Relaxed structures from a DFT study of ZnP4 (P41212)

They can include metastable forms and reference structures, such as a clean host or a free molecule. Learned potentials proposed many of the starting structures, and made any amorphous part.

A crystal (ZnP4), relaxed in rev-vdW-DF2:
{"group": "P4_12_12", "cell": {"a": 5.028, "c": 14.562}, "sites": [["P", "8b", 0.0146, 0.8972, 0.1252], ["P", "8b", 0.0707, 0.6801, 0.7982], ["Zn", "4a", 0.1951, 0.1951, 0]]}
